Relaxed structures from a DFT study of one Ne atom in hydrogenated amorphous silicon carbonitride (SiCN:H) with 39% H (modelled as Si36N22C28H54)

They can include metastable forms, forms that only their symmetry keeps from distorting, and reference structures, such as a clean host or a free molecule. Many lattices were held, and may come from another functional. Learned potentials proposed many of the starting structures, and made any amorphous part.

A cell of the film with one added Ne (28 C, 54 H, 22 N, 1 Ne and 36 Si atoms), relaxed in r2SCAN+rVV10:
141
Lattice="11.5693 0.2679 -0.4327 0.2692 11.4984 0.0281 -0.4302 0.0328 11.6362" pbc="T T T"
C 7.865 11.1 0.1
Si 8.807 1.017 0.298
H 8.26 3.431 0.262
C 5.37 6.925 0.323
N 4.95 3.018 0.379
H 0.388 3.491 0.549
H 0.472 5.396 0.57
H 11.411 8.487 0.707
H 3.553 9.773 0.693
C 0.175 2.446 0.762
Si 3.403 3.707 0.933
C 8.005 2.627 0.972
H 11.009 2.737 1.132
Si 3.668 6.817 1.069
H 6.137 6.872 1.103
C 0.724 8.87 1.113
H 4.776 10.851 1.064
C 5.043 0.286 1.224
Si 1.756 1.538 1.176
Si 0.341 10.7 1.181
C 10.159 0.322 1.539
Si 6.266 3.111 1.543
Si 6.97 11.055 1.802
N 1.776 11.448 1.83
H 10.701 1.216 1.877
H 8.574 2.881 1.885
H 6.422 4.543 1.922
C 3.35 5.223 1.952
C 2.894 2.433 2.258
H 4.053 8.942 2.298
H 11.551 6.887 2.407
C 3.458 8.04 2.484
Si 4.302 1.273 2.592
H 4.266 5.071 2.55
Si 1.644 8.456 2.697
N 6.269 9.804 2.837
Ne 8.552 6.895 2.921
N 7.779 0.392 2.95
N 5.709 2.24 2.964
H 6.862 9.016 3.102
Si 9.674 11.283 3.212
H 9.618 9.795 3.279
Si 2.104 5.488 3.419
C 0.898 6.902 3.368
Si 2.107 11.339 3.509
H 5.619 6.758 3.657
N 1.45 9.783 3.808
Si 2.075 2.663 3.896
N 1.127 4.114 3.896
C 3.91 11.593 3.925
Si 6.863 1.452 3.984
Si 4.286 7.325 4.032
N 1.028 1.267 4.126
Si 5.332 10.387 4.234
H 7.309 3.631 4.261
H 0.624 7.033 4.425
N 7.712 2.777 4.648
N 3.324 5.919 4.641
H 10.749 5.717 4.666
H 1.155 9.502 4.731
N 10.53 11.725 4.779
Si 11.364 1.582 4.888
N 10.486 3.083 4.9
H 5.434 4.417 4.97
C 5.901 0.388 5.155
Si -0.033 4.214 5.232
H 9.541 8.64 5.243
C 4.737 8.806 5.162
C 3.215 2.777 5.432
Si 4.152 1.069 5.457
Si 4.049 4.538 5.494
H 8.586 5.598 5.57
Si 8.948 3.13 5.782
H 3.859 9.103 5.755
H 5.502 8.467 5.879
H 8.339 9.759 5.906
H 6.503 0.227 6.057
C 9.329 9.319 6.075
H 1.527 10.138 6.223
Si 10.652 10.629 6.22
H 0.791 8.516 6.31
C 8.673 4.872 6.386
N 0.923 4.206 6.679
N 0.727 1.444 6.789
H 1.474 5.056 6.817
C 0.789 9.522 6.756
N 3.805 0.291 6.946
Si 1.894 2.776 6.865
H 7.739 4.902 6.961
H 9.485 5.199 7.046
H 9.285 8.721 6.992
H 4.5 10.863 7.005
N 8.515 2.086 7.159
N 4.053 4.944 7.173
H 7.547 2.414 7.29
H 4.155 5.918 7.438
C 10.626 11.5 7.909
H 5.488 2.908 7.965
H 7.175 11 7.955
Si 0.324 0.84 8.344
H 2.884 8.65 8.305
Si 8.802 0.92 8.41
Si 4.306 3.732 8.379
Si 1.663 9.507 8.405
Si 3.288 0.782 8.495
C 2.805 2.617 8.478
H 0.74 6.096 8.711
N 7.747 11.328 8.729
H 11.255 5.02 8.766
C 2.046 11.267 8.89
H 10.86 6.701 9.219
H 9.27 8.617 9.178
H 5.569 1.118 9.319
Si 10.903 10.354 9.435
N 0.177 2.171 9.52
C 0.104 5.713 9.517
H 4.636 4.404 9.652
N 0.617 8.888 9.674
C 4.663 0.707 9.77
H 6.652 9.277 9.857
Si 1.775 2.697 10.048
C 9.401 9.367 9.974
H 5.161 11.146 9.997
H 8.505 2.657 10.073
Si 7.77 10.233 10.112
C 8.987 1.671 10.167
Si 10.788 1.836 10.434
H 3.575 9.465 10.64
Si 1.902 11.268 10.72
H 9.663 8.802 10.875
N 1.994 4.075 11.111
Si 1.048 5.536 11.099
C 0.039 11.292 11.084
Si 1.366 8.522 11.235
C 2.304 1.381 11.252
H 5.108 6.135 11.255
C 2.753 9.731 11.315
H 6.607 11.68 11.26
Si 4.141 1.401 11.431
N 2.005 6.934 11.44
H 5.074 7.901 11.419

A cell of the film with one added Ne (28 C, 54 H, 22 N, 1 Ne and 36 Si atoms), relaxed in r2SCAN+rVV10:
141
Lattice="11.5693 0.2679 -0.4327 0.2692 11.4984 0.0281 -0.4302 0.0328 11.6362" pbc="T T T"
C 7.864 11.102 0.103
Si 8.806 1.019 0.301
H 8.26 3.433 0.267
C 5.363 6.924 0.313
N 4.949 3.018 0.38
H 0.387 3.49 0.552
H 0.458 5.395 0.552
H 11.408 8.487 0.71
H 3.553 9.772 0.693
C 0.174 2.446 0.765
Si 3.402 3.707 0.934
C 8.004 2.629 0.975
H 11.009 2.737 1.135
Si 3.664 6.817 1.068
H 6.136 6.851 1.085
C 0.722 8.87 1.116
H 4.774 10.85 1.066
C 5.041 0.286 1.226
Si 1.755 1.537 1.178
Si 0.339 10.7 1.183
C 10.158 0.323 1.542
Si 6.263 3.112 1.544
Si 6.968 11.055 1.804
N 1.775 11.448 1.832
H 10.7 1.217 1.881
H 8.571 2.881 1.89
H 6.418 4.543 1.923
C 3.349 5.224 1.953
C 2.892 2.433 2.26
H 4.053 8.941 2.298
H 11.552 6.887 2.407
C 3.457 8.039 2.483
Si 4.3 1.273 2.594
H 4.265 5.072 2.551
Si 1.644 8.457 2.699
N 6.266 9.805 2.839
N 7.777 0.392 2.953
N 5.707 2.24 2.966
H 6.86 9.018 3.106
Si 9.672 11.284 3.215
H 9.616 9.796 3.281
Si 2.103 5.488 3.42
C 0.898 6.902 3.369
Si 2.106 11.339 3.511
H 5.619 6.76 3.659
N 1.449 9.783 3.811
Si 2.073 2.664 3.898
N 1.125 4.114 3.898
C 3.908 11.594 3.928
Si 6.861 1.452 3.986
Si 4.285 7.326 4.033
N 1.027 1.267 4.128
Si 5.33 10.388 4.237
H 7.31 3.63 4.261
H 0.623 7.031 4.425
N 7.711 2.776 4.649
N 3.324 5.92 4.641
H 10.747 5.718 4.671
H 1.16 9.5 4.734
N 10.529 11.725 4.782
Si 11.363 1.581 4.891
N 10.485 3.083 4.903
H 5.436 4.422 4.985
C 5.899 0.388 5.157
Si -0.035 4.215 5.234
H 9.534 8.641 5.248
C 4.735 8.807 5.164
C 3.214 2.778 5.434
Si 4.15 1.07 5.459
Si 4.047 4.54 5.499
H 8.581 5.599 5.578
Si 8.946 3.127 5.783
H 3.857 9.103 5.758
H 5.501 8.468 5.88
H 8.335 9.764 5.913
H 6.501 0.228 6.059
C 9.325 9.321 6.081
H 1.525 10.134 6.224
Si 10.65 10.629 6.223
H 0.787 8.512 6.317
C 8.659 4.867 6.389
N 0.919 4.206 6.682
N 0.725 1.444 6.792
H 1.47 5.055 6.821
C 0.786 9.52 6.759
N 3.802 0.292 6.948
Si 1.891 2.777 6.867
H 7.715 4.884 6.946
H 9.281 8.723 6.997
H 4.5 10.864 7.008
H 9.455 5.195 7.068
N 8.514 2.086 7.162
N 4.045 4.948 7.178
H 7.549 2.421 7.298
H 4.158 5.922 7.441
C 10.624 11.5 7.912
H 5.485 2.911 7.963
H 7.177 10.997 7.957
Ne 6.656 7.041 8.118
Si 0.322 0.839 8.347
H 2.883 8.65 8.307
Si 8.801 0.921 8.413
Si 4.304 3.735 8.382
Si 1.661 9.507 8.408
Si 3.286 0.783 8.498
C 2.803 2.619 8.48
H 11.277 5.017 8.737
H 0.767 6.095 8.705
N 7.746 11.329 8.732
C 2.044 11.267 8.892
H 10.872 6.695 9.19
H 9.263 8.62 9.175
H 5.568 1.121 9.321
Si 10.9 10.354 9.437
N 0.176 2.169 9.524
C 0.119 5.709 9.498
H 4.638 4.404 9.654
N 0.614 8.888 9.676
C 4.662 0.708 9.771
H 6.646 9.283 9.868
Si 1.773 2.696 10.05
C 9.396 9.366 9.975
H 5.161 11.147 9.997
H 8.505 2.66 10.077
Si 7.767 10.235 10.117
C 8.985 1.673 10.17
Si 10.786 1.835 10.437
H 3.571 9.464 10.639
Si 1.9 11.268 10.722
H 9.659 8.796 10.872
N 1.993 4.075 11.113
Si 1.045 5.535 11.092
C 0.037 11.291 11.086
H 5.087 6.144 11.23
Si 1.362 8.522 11.237
C 2.302 1.381 11.255
C 2.751 9.73 11.315
H 6.607 11.685 11.263
Si 4.139 1.401 11.433
N 1.999 6.933 11.442
H 5.07 7.907 11.424

A cell of the film with one added Ne (28 C, 54 H, 22 N, 1 Ne and 36 Si atoms), relaxed in r2SCAN+rVV10:
141
Lattice="11.5693 0.2679 -0.4327 0.2692 11.4984 0.0281 -0.4302 0.0328 11.6362" pbc="T T T"
C 7.866 11.1 0.1
Si 8.808 1.017 0.3
H 8.262 3.431 0.266
C 5.364 6.923 0.319
N 4.952 3.017 0.38
H 0.389 3.49 0.553
H 0.474 5.391 0.583
H 11.408 8.488 0.708
H 3.555 9.77 0.691
C 0.176 2.445 0.765
Si 3.405 3.706 0.935
C 8.006 2.626 0.975
H 11.011 2.736 1.135
Si 3.664 6.817 1.068
H 6.132 6.843 1.096
C 0.722 8.87 1.114
H 4.776 10.849 1.064
C 5.043 0.284 1.226
Si 1.757 1.537 1.177
Si 0.341 10.699 1.182
Ne 8.743 7.834 1.403
C 10.16 0.321 1.541
Si 6.266 3.11 1.545
Si 6.971 11.052 1.802
N 1.777 11.447 1.831
H 10.702 1.216 1.879
H 8.574 2.878 1.889
H 6.422 4.541 1.924
C 3.35 5.223 1.952
C 2.895 2.432 2.26
H 4.051 8.942 2.297
H 11.55 6.887 2.41
C 3.456 8.04 2.483
Si 4.302 1.271 2.594
H 4.267 5.073 2.551
Si 1.643 8.457 2.698
N 6.269 9.802 2.838
N 7.78 0.388 2.951
N 5.71 2.238 2.965
H 6.862 9.014 3.104
Si 9.675 11.284 3.215
H 9.626 9.797 3.29
Si 2.104 5.489 3.419
C 0.898 6.902 3.37
Si 2.106 11.339 3.51
H 5.619 6.76 3.656
N 1.448 9.784 3.809
Si 2.075 2.663 3.897
N 1.128 4.114 3.898
C 3.909 11.592 3.927
Si 6.864 1.449 3.985
Si 4.285 7.325 4.032
N 1.028 1.268 4.127
Si 5.332 10.386 4.235
H 7.31 3.625 4.26
H 0.626 7.033 4.427
N 7.714 2.772 4.647
N 3.325 5.919 4.641
H 10.752 5.721 4.671
H 1.154 9.502 4.731
N 10.53 11.73 4.782
Si 11.365 1.585 4.891
N 10.488 3.087 4.905
H 5.436 4.417 4.968
C 5.901 0.386 5.155
Si -0.031 4.217 5.235
H 9.541 8.642 5.246
C 4.736 8.806 5.163
C 3.216 2.777 5.433
Si 4.152 1.068 5.458
Si 4.051 4.538 5.494
H 8.563 5.593 5.539
Si 8.946 3.133 5.782
H 3.857 9.103 5.755
H 5.5 8.466 5.88
H 8.34 9.759 5.915
H 6.503 0.225 6.058
C 9.332 9.321 6.08
H 1.529 10.14 6.222
Si 10.653 10.632 6.221
H 0.792 8.518 6.311
C 8.653 4.88 6.366
N 0.926 4.21 6.681
N 0.728 1.447 6.791
H 1.481 5.059 6.813
C 0.79 9.524 6.756
N 3.807 0.291 6.948
Si 1.896 2.779 6.866
H 7.713 4.907 6.932
H 9.453 5.231 7.028
H 9.293 8.722 6.996
H 4.509 10.866 7.009
N 8.519 2.099 7.168
N 4.057 4.943 7.173
H 7.555 2.436 7.308
H 4.167 5.917 7.437
C 10.626 11.503 7.909
H 5.49 2.907 7.968
H 7.183 10.998 7.954
Si 0.325 0.841 8.346
H 2.884 8.649 8.304
Si 8.804 0.925 8.412
Si 4.309 3.732 8.38
Si 1.664 9.507 8.405
Si 3.289 0.783 8.497
C 2.807 2.618 8.479
H 0.723 6.064 8.714
N 7.749 11.332 8.73
H 11.228 5.009 8.79
C 2.046 11.267 8.89
H 10.853 6.699 9.226
H 9.268 8.625 9.166
H 5.571 1.117 9.321
Si 10.903 10.356 9.434
N 0.18 2.169 9.524
C 0.089 5.701 9.528
H 4.638 4.404 9.653
N 0.616 8.888 9.673
C 4.664 0.706 9.771
H 6.655 9.277 9.858
Si 1.777 2.696 10.05
C 9.402 9.367 9.969
H 5.161 11.145 9.997
H 8.509 2.66 10.078
Si 7.772 10.234 10.113
C 8.989 1.673 10.17
Si 10.79 1.835 10.436
H 3.572 9.462 10.637
Si 1.903 11.268 10.72
H 9.668 8.794 10.863
N 1.994 4.074 11.114
Si 1.043 5.533 11.105
C 0.04 11.291 11.085
H 5.09 6.146 11.233
Si 1.364 8.521 11.234
C 2.306 1.38 11.254
C 2.752 9.729 11.313
H 6.609 11.683 11.26
Si 4.142 1.4 11.433
N 2 6.932 11.44
H 5.078 7.909 11.436

A cell of the film with one added Ne (28 C, 54 H, 22 N, 1 Ne and 36 Si atoms), relaxed in r2SCAN+rVV10:
141
Lattice="11.5693 0.2679 -0.4327 0.2692 11.4984 0.0281 -0.4302 0.0328 11.6362" pbc="T T T"
C 7.863 11.102 0.098
Si 8.806 1.018 0.299
H 8.262 3.432 0.267
C 5.364 6.92 0.312
N 4.949 3.02 0.379
H 0.386 3.492 0.553
H 0.476 5.391 0.59
H 11.409 8.489 0.707
H 3.553 9.77 0.689
C 0.174 2.447 0.764
Si 3.402 3.709 0.933
C 8.004 2.627 0.974
H 11.008 2.737 1.134
Si 3.664 6.818 1.065
H 6.135 6.869 1.088
C 0.722 8.871 1.112
H 4.772 10.852 1.063
C 5.04 0.287 1.225
Si 1.755 1.539 1.177
Si 0.34 10.701 1.181
C 10.159 0.323 1.539
Si 6.265 3.112 1.543
Si 6.968 11.054 1.8
N 1.776 11.45 1.83
H 10.701 1.218 1.877
H 8.571 2.877 1.89
H 6.422 4.543 1.924
C 3.35 5.226 1.952
C 2.893 2.435 2.259
H 4.054 8.943 2.295
H 11.552 6.889 2.412
H 4.268 5.076 2.548
C 3.458 8.041 2.48
Si 4.3 1.274 2.593
Si 1.645 8.459 2.696
N 6.266 9.805 2.837
N 7.778 0.389 2.949
N 5.708 2.24 2.963
H 6.86 9.018 3.104
Si 9.673 11.286 3.213
H 9.621 9.798 3.283
Si 2.105 5.491 3.42
C 0.9 6.905 3.37
Si 2.105 11.342 3.51
H 5.62 6.762 3.656
N 1.449 9.786 3.808
Si 2.074 2.666 3.897
N 1.128 4.118 3.901
C 3.908 11.595 3.926
Si 6.862 1.45 3.983
Si 4.286 7.327 4.03
N 1.026 1.27 4.127
Si 5.33 10.388 4.234
H 7.314 3.626 4.253
H 0.63 7.038 4.427
N 7.715 2.773 4.644
N 3.326 5.922 4.641
H 10.753 5.726 4.675
H 1.156 9.502 4.73
N 10.528 11.732 4.781
Si 11.363 1.588 4.89
N 10.487 3.092 4.907
H 5.436 4.417 4.965
C 5.899 0.387 5.154
Si -0.031 4.221 5.238
H 9.534 8.647 5.247
C 4.734 8.808 5.161
C 3.215 2.78 5.433
Si 4.151 1.071 5.457
Si 4.052 4.539 5.493
H 8.573 5.597 5.531
Si 8.944 3.136 5.781
H 3.855 9.104 5.753
H 5.498 8.469 5.879
H 8.335 9.764 5.92
H 6.502 0.226 6.056
C 9.328 9.325 6.081
H 1.525 10.142 6.221
Si 10.65 10.635 6.22
H 0.788 8.521 6.311
C 8.641 4.883 6.359
N 0.927 4.214 6.684
N 0.727 1.45 6.791
H 1.484 5.061 6.814
C 0.787 9.527 6.755
N 3.806 0.293 6.947
Si 1.895 2.781 6.867
H 7.687 4.91 6.9
H 9.424 5.232 7.043
H 9.291 8.726 6.997
H 4.505 10.867 7.008
N 8.517 2.104 7.167
N 4.062 4.945 7.172
H 7.553 2.439 7.306
H 4.167 5.919 7.437
C 10.624 11.507 7.909
H 5.492 2.909 7.976
H 7.178 11.006 7.952
Si 0.324 0.844 8.345
H 2.882 8.653 8.302
Si 8.802 0.929 8.411
Si 4.309 3.735 8.382
Si 1.661 9.51 8.404
Si 3.288 0.785 8.496
C 2.807 2.621 8.479
H 0.677 6.051 8.71
N 7.747 11.336 8.727
H 11.185 5.012 8.826
C 2.045 11.27 8.889
H 9.268 8.621 9.175
H 5.57 1.116 9.321
H 10.834 6.707 9.255
Si 10.9 10.359 9.433
N 0.179 2.171 9.524
C 0.061 5.703 9.544
H 4.634 4.411 9.653
Ne 8.034 5.22 9.741
N 0.613 8.89 9.671
C 4.662 0.707 9.771
H 6.652 9.28 9.851
Si 1.775 2.699 10.049
C 9.398 9.371 9.972
H 5.158 11.146 9.998
H 8.505 2.661 10.079
Si 7.768 10.238 10.109
C 8.987 1.676 10.169
Si 10.788 1.838 10.436
H 3.572 9.466 10.635
Si 1.901 11.27 10.719
H 9.66 8.807 10.873
N 1.992 4.078 11.112
Si 1.039 5.535 11.107
C 0.038 11.293 11.084
H 5.098 6.126 11.247
Si 1.362 8.523 11.232
C 2.303 1.383 11.253
C 2.751 9.731 11.311
H 6.607 11.686 11.26
Si 4.14 1.402 11.432
N 1.998 6.934 11.438
H 5.068 7.893 11.402

A cell of the film with one added Ne (28 C, 54 H, 22 N, 1 Ne and 36 Si atoms), relaxed in r2SCAN+rVV10:
141
Lattice="11.5693 0.2679 -0.4327 0.2692 11.4984 0.0281 -0.4302 0.0328 11.6362" pbc="T T T"
C 7.872 11.11 0.077
H 8.269 3.439 0.247
Si 8.816 1.025 0.278
C 5.37 6.926 0.291
N 4.958 3.02 0.357
H 0.398 3.494 0.531
H 0.477 5.394 0.55
C 0.184 2.45 0.743
H 11.415 8.492 0.687
H 3.56 9.773 0.667
Si 3.412 3.71 0.911
C 8.013 2.633 0.954
Si 3.671 6.821 1.044
H 4.781 10.852 1.042
H 11.018 2.741 1.113
H 6.14 6.857 1.066
C 0.729 8.874 1.092
C 5.048 0.287 1.203
Si 1.764 1.541 1.155
Si 0.347 10.704 1.16
C 10.167 0.327 1.518
Si 6.272 3.114 1.522
Si 6.976 11.057 1.778
N 1.783 11.451 1.809
H 10.71 1.221 1.858
H 8.579 2.885 1.87
H 6.425 4.546 1.902
C 3.358 5.227 1.929
C 2.902 2.436 2.237
H 4.06 8.945 2.274
H 11.561 6.889 2.384
H 4.275 5.077 2.526
C 3.464 8.043 2.46
Si 4.309 1.275 2.571
Si 1.651 8.46 2.675
N 6.275 9.806 2.814
N 7.786 0.392 2.927
N 5.716 2.24 2.942
H 6.868 9.019 3.079
Si 9.681 11.288 3.191
C 0.907 6.905 3.345
H 9.63 9.8 3.259
Si 2.113 5.492 3.396
Si 2.113 11.342 3.488
H 5.627 6.76 3.629
N 1.456 9.786 3.787
Si 2.083 2.666 3.875
N 1.136 4.118 3.875
C 3.917 11.594 3.905
Si 6.87 1.452 3.962
Si 4.295 7.327 4.008
N 1.035 1.271 4.105
H 7.311 3.627 4.242
Si 5.34 10.388 4.213
H 0.632 7.035 4.402
N 7.722 2.774 4.622
N 3.333 5.922 4.618
H 10.762 5.726 4.653
H 1.167 9.503 4.71
N 10.535 11.733 4.759
Si 11.371 1.588 4.868
N 10.495 3.092 4.881
H 5.443 4.419 4.947
C 5.908 0.388 5.133
C 4.75 8.805 5.141
Si -0.023 4.221 5.213
H 9.529 8.653 5.226
Si 4.159 1.071 5.436
C 3.223 2.78 5.41
Si 4.058 4.541 5.472
H 8.559 5.595 5.493
H 3.875 9.1 5.74
Si 8.954 3.141 5.756
H 5.519 8.464 5.853
H 8.337 9.768 5.914
H 6.511 0.229 6.035
C 9.33 9.328 6.064
H 1.528 10.143 6.2
Si 10.655 10.637 6.2
C 8.647 4.89 6.327
H 0.791 8.521 6.289
N 0.935 4.213 6.659
C 0.79 9.527 6.735
N 0.734 1.449 6.769
Si 1.902 2.781 6.844
H 1.489 5.061 6.793
N 3.811 0.292 6.925
H 7.701 4.911 6.88
H 9.435 5.254 6.996
H 9.301 8.726 6.978
H 4.508 10.865 6.984
N 8.531 2.116 7.15
N 4.063 4.945 7.151
H 7.571 2.461 7.297
H 4.165 5.92 7.417
H 5.492 2.901 7.927
H 7.182 11.019 7.932
C 10.63 11.51 7.888
Si 0.331 0.845 8.323
H 2.884 8.648 8.282
Si 8.811 0.937 8.39
Si 4.318 3.73 8.353
Si 1.666 9.509 8.383
Si 3.294 0.784 8.474
C 2.814 2.619 8.457
Ne 6.441 6.699 8.637
H 11.253 5.015 8.746
H 0.742 6.082 8.689
N 7.754 11.347 8.706
C 2.051 11.269 8.867
H 10.862 6.697 9.194
H 9.268 8.626 9.152
H 5.575 1.122 9.297
Si 10.906 10.361 9.412
N 0.186 2.174 9.501
C 0.105 5.707 9.495
H 4.661 4.395 9.626
C 4.669 0.709 9.748
N 0.618 8.892 9.651
H 6.652 9.297 9.831
C 9.401 9.375 9.949
Si 1.784 2.7 10.026
H 5.169 11.149 9.974
C 8.996 1.682 10.149
H 8.518 2.67 10.058
Si 7.773 10.247 10.087
Si 10.797 1.841 10.415
H 3.577 9.467 10.613
Si 1.908 11.272 10.697
H 9.661 8.81 10.85
N 2.002 4.079 11.089
Si 1.051 5.537 11.078
C 0.045 11.296 11.063
H 6.346 0.196 11.211
C 2.311 1.384 11.231
H 5.097 6.143 11.211
Si 1.368 8.525 11.212
C 2.757 9.733 11.29
Si 4.148 1.403 11.41
N 2.005 6.936 11.418
H 5.079 7.907 11.397

A cell of the film with one added Ne (28 C, 54 H, 22 N, 1 Ne and 36 Si atoms), relaxed in r2SCAN+rVV10:
141
Lattice="11.5693 0.2679 -0.4327 0.2692 11.4984 0.0281 -0.4302 0.0328 11.6362" pbc="T T T"
H 5.501 7.882 -0.177
C 7.855 11.102 0.118
Si 8.798 1.019 0.317
H 8.253 3.432 0.284
C 5.358 6.929 0.343
N 4.942 3.02 0.399
H 0.379 3.493 0.57
H 0.463 5.395 0.591
H 11.398 8.491 0.727
H 3.543 9.774 0.711
C 0.167 2.448 0.783
C 7.996 2.628 0.993
Si 3.395 3.709 0.953
Si 3.656 6.82 1.088
H 6.125 6.853 1.122
C 0.713 8.872 1.133
H 4.766 10.852 1.082
C 5.033 0.287 1.244
Si 1.747 1.54 1.195
H 11.001 2.739 1.153
Si 0.331 10.702 1.2
C 10.15 0.324 1.558
Si 6.257 3.113 1.563
Si 6.96 11.055 1.82
N 1.767 11.45 1.849
H 10.692 1.219 1.897
H 8.565 2.878 1.907
H 6.414 4.545 1.944
C 3.341 5.226 1.972
C 2.885 2.435 2.278
H 4.041 8.944 2.317
H 11.542 6.887 2.424
C 3.446 8.042 2.503
Si 4.292 1.275 2.612
H 4.257 5.075 2.57
Si 1.632 8.459 2.717
Ne 8.602 6.969 2.85
N 6.258 9.805 2.856
N 7.77 0.391 2.969
N 5.7 2.241 2.983
H 6.849 9.016 3.121
Si 9.665 11.286 3.232
H 9.612 9.798 3.3
Si 2.094 5.491 3.438
C 0.887 6.904 3.387
Si 2.096 11.341 3.529
H 5.608 6.763 3.679
N 1.438 9.786 3.828
Si 2.065 2.666 3.915
N 1.118 4.117 3.917
C 3.899 11.595 3.945
Si 6.854 1.452 4.003
N 1.018 1.27 4.145
Si 4.274 7.329 4.052
H 7.3 3.629 4.278
Si 5.321 10.389 4.253
H 0.61 7.033 4.443
N 7.704 2.776 4.664
H 10.743 5.724 4.693
N 3.313 5.922 4.661
H 1.143 9.505 4.75
N 10.521 11.73 4.799
Si 11.354 1.586 4.909
N 10.478 3.089 4.923
H 5.425 4.42 4.987
C 5.891 0.388 5.174
C 4.725 8.81 5.182
Si -0.041 4.218 5.254
H 9.529 8.646 5.261
Si 4.142 1.071 5.476
C 3.206 2.78 5.451
Si 4.04 4.54 5.512
H 8.564 5.597 5.552
Si 8.936 3.136 5.799
H 3.847 9.108 5.775
H 5.49 8.47 5.899
H 8.329 9.76 5.938
H 6.493 0.227 6.076
C 9.322 9.322 6.097
H 1.519 10.141 6.242
Si 10.643 10.633 6.239
H 0.782 8.519 6.33
C 8.641 4.883 6.38
N 0.916 4.211 6.7
N 0.718 1.447 6.809
H 1.469 5.06 6.835
C 0.78 9.525 6.775
Si 1.885 2.78 6.885
H 7.695 4.913 6.934
N 3.796 0.293 6.965
H 9.286 8.72 7.011
H 4.494 10.866 7.025
H 9.434 5.233 7.053
N 8.509 2.101 7.184
N 4.046 4.945 7.192
H 7.542 2.432 7.32
H 4.156 5.919 7.457
C 10.616 11.505 7.928
H 5.478 2.905 7.977
H 7.171 11.005 7.971
H 2.874 8.65 8.323
Si 0.315 0.843 8.364
Si 8.794 0.928 8.43
Si 4.3 3.732 8.396
Si 1.654 9.508 8.424
Si 3.279 0.784 8.515
C 2.797 2.619 8.497
H 0.731 6.083 8.73
N 7.739 11.336 8.746
H 11.243 5.014 8.786
C 2.037 11.268 8.909
H 10.849 6.697 9.233
H 9.259 8.623 9.192
H 5.561 1.121 9.339
N 0.17 2.171 9.542
C 0.093 5.707 9.536
Si 10.893 10.358 9.453
H 4.635 4.399 9.669
N 0.606 8.89 9.692
C 4.654 0.709 9.789
H 6.643 9.282 9.871
C 9.39 9.37 9.99
H 5.152 11.149 10.015
Si 1.767 2.699 10.068
H 8.499 2.663 10.096
Si 7.76 10.238 10.129
C 8.979 1.676 10.188
Si 10.78 1.838 10.455
H 3.564 9.466 10.658
Si 1.893 11.271 10.739
H 9.653 8.804 10.889
N 1.986 4.077 11.131
Si 1.037 5.537 11.119
C 0.03 11.294 11.103
C 2.296 1.383 11.272
H 5.089 6.152 11.258
Si 1.354 8.524 11.254
C 2.743 9.733 11.333
H 6.598 11.685 11.279
Si 4.132 1.403 11.451
N 1.993 6.935 11.459
